Relaxed structures from a DFT study of interstitial Cu at the As core of the 90° Shockley partial in GaAs (F-43m)

They can include metastable forms and reference structures, such as a clean host or a free molecule. Learned potentials proposed many of the starting structures, and made any amorphous part.

The defect in the dipole's cell (As288CuGa288, charge -2, net moment 1 μB), relaxed in r2SCAN:
577
Lattice="19.6274 -19.6999 0.0151 21.968 19.6999 -0.0305 0 0 16.0337" pbc="T T T"
Ga 22.714 -15.993 0.009
As 22.619 -13.535 0.008
Ga 24.901 -12.667 0.004
As 10.969 -10.283 0.007
As 17.958 -10.269 0.008
As 24.882 -10.223 0.007
Ga 20.28 -9.443 0.01
As 20.322 -6.985 0.016
As 27.218 -6.966 0.014
Ga 15.699 -6.156 0.004
Ga 22.641 -6.153 0.017
Ga 29.528 -6.172 0.025
Ga 8.599 -6.118 0.012
As 36.304 -3.866 0.002
As 8.51 -3.66 0.015
As 15.828 -3.697 0.003
As 22.76 -3.697 0.024
As 29.613 -3.719 0.043
Ga 3.824 -2.862 0.008
Ga 18.188 -2.881 0.015
Ga 25.081 -2.859 0.03
As 38.319 -0.457 -0.015
As 18.517 -0.436 0.017
As 25.33 -0.405 0.039
Ga 1.13 0.414 0.017
Ga 20.838 0.41 0.015
As 21.122 2.86 0.014
As 28.064 2.879 0.025
As 14.347 2.999 -0.001
Ga 30.459 3.641 0.048
Ga 16.631 3.743 0.01
Ga 23.451 3.702 0.022
As 30.552 6.121 0.014
As 16.705 6.176 0.009
As 23.57 6.159 0.008
Ga 19 6.978 0.004
Ga 25.897 6.983 0.013
As 12.131 9.425 -0.01
As 19.029 9.421 -0.001
As 25.94 9.444 -0.002
Ga 14.438 10.194 0.01
Ga 21.323 10.258 -0.007
Ga 28.266 10.269 0.003
As 14.427 12.621 0.031
As 21.293 12.71 -0.018
As 28.248 12.732 -0.013
Ga 16.722 13.413 -0.005
Ga 23.591 13.544 -0.018
Ga 18.897 16.779 -0.022
As 3.47 -0.411 0.075
Ga 7.914 0.403 0.057
Ga 27.642 0.45 0.062
Ga 31.939 -3.006 0.165
Ga 13.875 0.617 0.282
As 32.48 -0.624 0.579
Ga 11.635 0.613 1.312
As 34.749 -0.659 1.766
Ga 12.179 -6.061 1.941
As 12.241 -3.576 1.854
As 10.957 2.935 1.901
As 16.965 -16.834 1.995
Ga 19.267 -15.992 2.006
As 19.159 -13.539 2.007
As 26.041 -13.496 1.993
Ga 14.451 -12.766 2.006
Ga 21.466 -12.714 2.01
As 14.458 -10.28 2.003
As 21.439 -10.259 2.011
As 28.305 -10.243 1.997
Ga 30.614 -9.485 2.009
Ga 9.813 -9.404 2.018
Ga 16.792 -9.447 2.015
Ga 23.742 -9.422 2.015
As 30.612 -7.061 2.022
As 16.837 -6.977 2.023
As 23.78 -6.971 2.018
As 9.83 -6.907 2.009
Ga 19.175 -6.162 2.023
Ga 26.088 -6.149 2.017
As 5.037 -3.664 2.02
As 19.301 -3.703 2.034
As 26.193 -3.696 2.025
Ga 35.156 -3.062 1.99
Ga 21.64 -2.866 2.031
Ga 28.507 -2.889 2.04
Ga 14.682 -2.819 1.986
As 21.907 -0.415 2.046
As 28.773 -0.432 2.012
Ga 17.486 0.398 2.046
Ga 24.241 0.431 2.05
Ga 39.346 0.421 1.99
As 31.667 2.791 2.049
As 4.234 2.876 1.998
As 17.702 2.855 2.014
As 24.59 2.877 2.031
Ga 34.122 3.54 1.973
Ga 20.005 3.686 2.021
Ga 6.486 3.762 1.962
Ga 13.199 3.822 1.975
As 20.121 6.14 2.009
As 34.085 6.05 1.976
As 13.261 6.241 2.006
As 27.059 6.161 2.022
Ga 8.698 7.026 1.951
Ga 15.569 6.977 2.012
Ga 22.427 6.982 2.012
Ga 29.412 6.954 2.034
As 15.584 9.409 2.017
As 22.472 9.44 2
As 29.452 9.44 2.006
Ga 17.881 10.212 2.01
Ga 24.784 10.276 2.001
As 17.86 12.649 2.009
As 24.768 12.735 1.99
Ga 20.135 13.509 1.991
Ga 27.084 13.576 1.994
As 20.046 15.959 1.981
Ga 22.315 16.81 1.979
As 22.019 19.268 1.993
Ga 32.921 -6.337 2.078
Ga 7.355 -2.788 2.061
As 15.197 -0.407 2.068
Ga 4.663 0.429 2.063
Ga 26.956 3.696 2.058
As 32.918 -3.931 2.16
As 7.045 -0.333 2.203
Ga 31.098 0.389 2.296
As 11.747 -0.365 3.637
Ga 35.751 0.377 3.83
Ga 11.193 -2.755 3.914
As 38.138 -0.441 3.911
Ga 9.848 3.812 3.93
As 9.839 6.243 3.948
As 20.433 -16.824 4.012
Ga 22.724 -15.99 4.019
As 15.665 -13.558 4.005
As 22.615 -13.538 4.015
Ga 17.986 -12.728 4.011
Ga 24.906 -12.709 4.012
As 10.976 -10.275 4.016
As 17.967 -10.267 4.014
As 24.869 -10.262 4.016
Ga 27.165 -9.451 4.008
Ga 13.299 -9.401 4
Ga 20.288 -9.443 4.016
As 20.333 -6.986 4.02
As 27.173 -7.018 4.022
As 13.322 -6.91 3.982
Ga 29.477 -6.265 4.023
Ga 15.678 -6.12 4.026
Ga 22.649 -6.149 4.022
Ga 8.678 -6.006 4.021
As 29.5 -3.851 4.037
As 36.276 -3.795 4.016
As 15.773 -3.653 4.04
As 22.774 -3.697 4.026
As 8.707 -3.496 4.027
Ga 3.804 -2.871 4.015
Ga 18.155 -2.862 4.036
Ga 25.094 -2.859 4.033
As 3.473 -0.416 4.021
As 25.375 -0.412 4.032
Ga 1.161 0.424 4.003
As 28.131 2.827 4.047
As 35.401 2.825 3.961
As 14.269 2.867 3.964
As 21.128 2.862 4.027
As 7.566 3.005 3.993
Ga 16.567 3.67 4.01
Ga 23.456 3.706 4.031
Ga 37.732 3.679 3.962
As 16.675 6.123 4.012
As 30.582 6.089 4.046
As 23.58 6.168 4.015
Ga 18.977 6.942 4.013
Ga 32.927 6.927 3.99
Ga 12.131 7.027 4.009
Ga 25.907 7.003 4.017
As 19.019 9.39 4.008
As 12.129 9.452 4.014
As 25.963 9.471 4.003
Ga 14.446 10.186 4.033
Ga 21.312 10.242 4.004
Ga 28.295 10.312 4
As 21.289 12.695 3.995
As 28.309 12.794 3.991
Ga 16.707 13.461 4.007
Ga 23.584 13.532 3.992
As 23.483 15.985 3.984
Ga 18.882 16.806 3.969
Ga 31.765 -3.033 4.126
As 18.483 -0.417 4.103
Ga 14.043 0.391 4.055
Ga 20.82 0.412 4.071
Ga 27.725 0.367 4.068
Ga 30.554 3.591 4.085
As 14.439 12.607 4.059
Ga 8.078 0.618 4.289
As 31.35 -0.659 4.494
Ga 10.311 0.606 5.332
As 34.878 -0.486 5.889
Ga 39.28 0.409 5.926
As 10.931 2.932 5.911
As 16.951 -16.835 6.004
Ga 19.26 -16.002 6.015
As 19.155 -13.544 6.019
As 26.04 -13.493 6.031
Ga 14.493 -12.72 6.01
Ga 21.463 -12.721 6.022
As 21.433 -10.264 6.024
As 14.479 -10.248 6.002
As 28.31 -10.244 6.011
Ga 30.613 -9.459 6.034
Ga 9.814 -9.401 6.019
Ga 16.811 -9.434 6.016
Ga 23.736 -9.429 6.019
As 16.855 -6.974 6.015
As 23.77 -6.98 6.028
As 30.61 -7.031 6.042
As 9.829 -6.908 6.023
Ga 19.19 -6.159 6.024
Ga 26.077 -6.163 6.028
Ga 12.175 -6.061 6.007
As 5.016 -3.692 6.009
As 19.319 -3.705 6.024
As 26.169 -3.72 6.04
As 12.228 -3.573 6.007
Ga 35.108 -2.952 5.989
Ga 21.658 -2.869 6.031
Ga 28.462 -2.891 6.018
Ga 7.32 -2.809 6.012
As 28.951 -0.512 5.972
As 21.971 -0.422 6.043
Ga 24.297 0.426 6.041
As 4.228 2.884 6.014
As 17.674 2.853 6.024
As 24.605 2.879 6.028
Ga 13.221 3.719 5.978
Ga 19.99 3.674 6.022
Ga 26.968 3.697 6.023
Ga 34.21 3.656 6.004
Ga 6.491 3.767 6.022
As 20.114 6.131 6.017
As 34.142 6.129 5.992
As 13.248 6.168 5.999
As 27.062 6.165 6.016
Ga 15.553 6.943 6.017
Ga 8.704 7.019 5.97
Ga 22.421 6.974 6.014
Ga 29.408 6.976 6.019
As 15.583 9.378 6.027
As 22.469 9.431 6.006
As 29.449 9.455 6.005
Ga 17.876 10.203 6.007
Ga 24.78 10.266 6.003
As 17.861 12.644 5.995
As 24.761 12.722 5.994
Ga 20.133 13.52 5.993
Ga 27.073 13.557 5.987
As 20.039 15.976 5.976
Ga 22.312 16.825 5.982
As 22.008 19.285 5.966
Ga 32.915 -6.282 6.065
As 32.89 -3.857 6.105
Ga 14.636 -2.789 6.066
As 6.767 -0.398 6.095
Ga 4.492 0.422 6.055
Ga 17.295 0.409 6.095
As 31.887 2.785 6.086
As 14.906 -0.338 6.212
Ga 32.603 0.384 6.266
As 10.204 -0.387 7.638
Ga 10.82 -2.776 7.915
Ga 35.966 0.369 7.867
Ga 9.864 3.782 7.932
As 20.424 -16.826 8.025
Ga 22.714 -15.992 8.028
As 15.669 -13.546 8.019
As 22.618 -13.534 8.028
Ga 17.989 -12.719 8.026
Ga 24.9 -12.668 8.023
As 10.976 -10.265 8.027
As 17.966 -10.258 8.027
As 24.879 -10.225 8.025
Ga 13.309 -9.429 8.011
Ga 20.287 -9.437 8.029
Ga 27.184 -9.415 8.015
As 13.354 -6.953 7.991
As 20.328 -6.98 8.035
As 27.212 -6.971 8.031
Ga 29.518 -6.171 8.047
Ga 8.601 -6.117 8.029
Ga 15.703 -6.149 8.023
Ga 22.647 -6.15 8.036
As 36.269 -3.816 7.966
As 8.512 -3.659 8.033
As 15.83 -3.693 8.021
As 22.769 -3.695 8.043
As 29.569 -3.723 8.041
Ga 3.829 -2.86 8.025
Ga 18.191 -2.879 8.032
Ga 25.09 -2.854 8.04
As 18.517 -0.434 8.032
As 25.413 -0.411 8.034
As 38.267 -0.448 7.963
Ga 1.138 0.418 8.031
Ga 20.839 0.409 8.026
Ga 27.794 0.393 7.964
As 28.138 2.85 8.01
As 35.43 2.804 7.995
As 7.622 2.886 8.002
As 21.122 2.859 8.026
As 14.345 2.999 8.016
Ga 30.547 3.612 8.031
Ga 16.628 3.742 8.028
Ga 23.451 3.701 8.021
Ga 37.738 3.692 7.994
As 30.579 6.106 8.007
As 9.834 6.216 7.97
As 16.704 6.174 8.027
As 23.569 6.159 8.018
Ga 32.924 6.939 7.997
Ga 12.13 6.996 8.001
Ga 19 6.974 8.019
Ga 25.896 6.986 8.013
As 12.128 9.428 8.014
As 19.032 9.415 8.011
As 25.941 9.447 8.008
Ga 14.439 10.187 8.026
Ga 21.324 10.258 8.008
Ga 28.264 10.278 8.004
As 14.429 12.614 8.042
As 21.298 12.71 7.996
As 28.249 12.738 7.998
Ga 16.708 13.446 7.987
Ga 23.595 13.545 7.997
As 23.499 15.998 7.985
Ga 18.88 16.787 7.979
As 3.475 -0.409 8.091
Ga 7.917 0.404 8.076
Ga 31.889 -3.016 8.162
Ga 13.874 0.617 8.3
As 32.437 -0.618 8.545
Ga 11.635 0.613 9.33
As 34.738 -0.649 9.702
As 12.242 -3.575 9.873
As 10.956 2.935 9.919
As 16.966 -16.836 10.021
Ga 19.268 -15.992 10.032
As 19.159 -13.539 10.03
As 26.042 -13.494 10.011
Ga 14.453 -12.765 10.025
Ga 21.466 -12.713 10.031
As 14.459 -10.278 10.023
As 21.441 -10.257 10.031
As 28.305 -10.238 10.016
Ga 30.61 -9.474 10.032
Ga 9.815 -9.399 10.036
Ga 16.793 -9.446 10.033
Ga 23.745 -9.419 10.034
As 16.839 -6.976 10.042
As 23.785 -6.968 10.038
As 30.609 -7.046 10.045
As 9.832 -6.904 10.029
Ga 19.177 -6.161 10.04
Ga 12.18 -6.059 9.961
Ga 26.095 -6.141 10.036
As 5.038 -3.664 10.038
As 26.202 -3.688 10.043
Ga 35.131 -3.065 9.972
Ga 21.645 -2.865 10.046
Ga 14.683 -2.818 10.005
As 21.919 -0.415 10.048
As 28.796 -0.421 10.044
Ga 24.26 0.428 10.018
Ga 39.327 0.416 9.973
As 4.234 2.877 10.017
As 17.703 2.856 10.03
As 24.594 2.877 10.022
Ga 34.119 3.543 9.996
Ga 20.005 3.686 10.033
Ga 26.958 3.694 10.006
Ga 6.486 3.764 9.981
Ga 13.199 3.822 9.993
As 20.122 6.14 10.024
As 34.087 6.053 9.996
As 13.262 6.24 10.024
As 27.06 6.162 10.013
Ga 8.698 7.03 9.971
Ga 15.57 6.977 10.03
Ga 22.428 6.982 10.023
Ga 29.403 6.98 10.001
As 15.584 9.409 10.035
As 22.473 9.44 10.015
As 29.448 9.458 10.003
Ga 17.88 10.213 10.012
Ga 24.785 10.275 10.013
As 17.859 12.65 9.993
As 24.769 12.735 10.006
Ga 20.134 13.511 9.999
Ga 27.084 13.576 10.009
As 20.041 15.961 9.978
Ga 22.311 16.812 9.985
As 22.007 19.269 9.99
Ga 32.921 -6.337 10.08
As 32.9 -3.934 10.149
As 19.305 -3.702 10.052
Ga 28.518 -2.877 10.058
Ga 7.356 -2.788 10.079
As 15.197 -0.407 10.085
Ga 4.663 0.43 10.082
Ga 17.486 0.399 10.062
As 31.656 2.829 10.085
As 7.045 -0.333 10.221
Ga 31.09 0.435 10.287
As 11.748 -0.364 11.655
Ga 35.736 0.315 11.838
Ga 11.192 -2.754 11.932
As 38.15 -0.451 11.9
Ga 9.849 3.812 11.948
As 20.436 -16.825 12.031
Ga 22.726 -15.987 12.038
As 15.645 -13.585 12.025
As 22.619 -13.534 12.034
Ga 17.971 -12.742 12.032
Ga 24.911 -12.698 12.03
As 10.975 -10.28 12.036
As 17.96 -10.279 12.032
As 24.882 -10.247 12.034
Ga 13.295 -9.407 12.02
Ga 20.282 -9.448 12.035
Ga 27.179 -9.425 12.027
As 20.331 -6.99 12.038
As 27.201 -6.982 12.042
As 13.321 -6.915 12.001
Ga 15.676 -6.124 12.044
Ga 22.649 -6.149 12.04
Ga 8.677 -6.005 12.039
As 36.292 -3.836 11.978
As 22.778 -3.695 12.045
As 8.706 -3.496 12.046
Ga 3.798 -2.874 12.03
Ga 25.101 -2.858 12.047
As 3.463 -0.418 12.033
As 25.344 -0.403 12.034
Ga 1.146 0.42 12.011
Ga 27.659 0.443 12.012
As 35.363 2.76 11.981
As 14.272 2.866 11.981
As 21.13 2.862 12.037
As 28.079 2.883 12.037
As 7.567 3.005 12.01
Ga 37.701 3.648 11.99
Ga 16.57 3.672 12.027
Ga 23.459 3.705 12.029
Ga 30.46 3.72 12.047
As 16.677 6.124 12.03
As 9.84 6.244 11.965
As 23.581 6.167 12.025
As 30.547 6.176 12.029
Ga 18.978 6.946 12.027
Ga 32.92 6.919 12.01
Ga 12.132 7.027 12.025
Ga 25.909 7 12.019
As 19.017 9.395 12.018
As 12.129 9.453 12.03
As 25.963 9.468 12.015
Ga 14.444 10.193 12.048
Ga 21.311 10.242 12.018
Ga 28.294 10.31 12.012
As 21.284 12.696 12.007
As 28.308 12.792 12.007
Ga 16.716 13.435 11.996
Ga 23.581 13.531 12.006
As 23.475 15.984 11.995
Ga 18.885 16.799 11.969
Ga 29.508 -6.202 12.052
As 29.567 -3.762 12.061
As 15.772 -3.656 12.057
Ga 18.154 -2.863 12.051
Ga 31.843 -2.948 12.133
As 32.305 -0.559 12.144
As 18.486 -0.418 12.115
Ga 14.044 0.391 12.073
Ga 20.824 0.412 12.074
As 14.436 12.614 12.069
Ga 8.077 0.618 12.308
Ga 10.31 0.606 13.349
Ga 30.849 0.442 13.865
Ga 39.268 0.388 13.942
As 10.932 2.931 13.928
As 16.942 -16.854 14.021
Ga 19.252 -16.01 14.031
As 19.15 -13.552 14.036
As 26.042 -13.49 14.047
Ga 14.437 -12.787 14.026
Ga 21.46 -12.722 14.038
As 14.453 -10.295 14.018
As 21.435 -10.264 14.04
As 28.314 -10.238 14.027
Ga 16.788 -9.461 14.033
Ga 30.616 -9.452 14.047
Ga 9.812 -9.404 14.038
Ga 23.74 -9.423 14.036
As 16.843 -6.994 14.031
As 23.778 -6.971 14.045
As 9.828 -6.909 14.041
Ga 19.18 -6.171 14.039
Ga 12.174 -6.063 14.024
Ga 26.087 -6.148 14.047
As 5.011 -3.696 14.026
As 19.312 -3.714 14.04
As 12.228 -3.574 14.024
Ga 35.227 -3.06 14.015
Ga 21.651 -2.874 14.046
Ga 7.315 -2.81 14.029
As 35.172 -0.65 13.963
As 31.589 2.81 14.048
As 4.231 2.883 14.03
As 17.68 2.853 14.04
As 24.582 2.885 14.044
Ga 34.092 3.476 14.009
Ga 13.223 3.718 13.994
Ga 19.997 3.676 14.038
Ga 26.93 3.716 14.042
Ga 6.493 3.768 14.038
As 34.073 6.01 14.01
As 20.116 6.134 14.033
As 13.25 6.166 14.013
As 27.051 6.177 14.034
Ga 15.553 6.948 14.034
Ga 8.706 7.023 13.986
Ga 22.426 6.972 14.03
Ga 29.393 6.992 14.045
As 15.582 9.384 14.044
As 22.469 9.43 14.023
As 29.443 9.465 14.027
Ga 17.877 10.204 14.022
Ga 24.781 10.261 14.02
As 17.857 12.643 14.009
As 24.757 12.718 14.01
Ga 20.129 13.518 14.008
Ga 27.071 13.55 14.006
As 20.032 15.973 13.989
Ga 22.306 16.821 13.997
As 22.004 19.28 13.981
As 30.625 -7.021 14.057
Ga 32.925 -6.258 14.082
As 32.94 -3.834 14.121
As 26.19 -3.696 14.062
Ga 28.509 -2.909 14.066
Ga 14.636 -2.79 14.083
As 6.76 -0.399 14.11
As 21.954 -0.425 14.056
As 28.643 -0.444 14.073
Ga 4.484 0.42 14.069
Ga 17.3 0.409 14.11
Ga 24.269 0.437 14.051
As 14.91 -0.338 14.228
Cu 32.977 -0.257 14.427
As 10.202 -0.387 15.654
Ga 10.819 -2.777 15.93
Ga 9.864 3.781 15.948
As 20.424 -16.829 16.038
As 15.652 -13.566 16.033
Ga 17.976 -12.731 16.038
Ga 13.3 -9.442 16.024
Ga 27.187 -9.412 16.03
As 13.35 -6.963 16.005
Ga 36.014 0.329 15.979
As 35.396 2.749 16.007
As 7.623 2.885 16.018
Ga 37.707 3.67 15.997
As 9.835 6.216 15.984
Ga 32.909 6.915 16.011
Ga 12.132 6.994 16.014
As 23.492 15.997 16.003
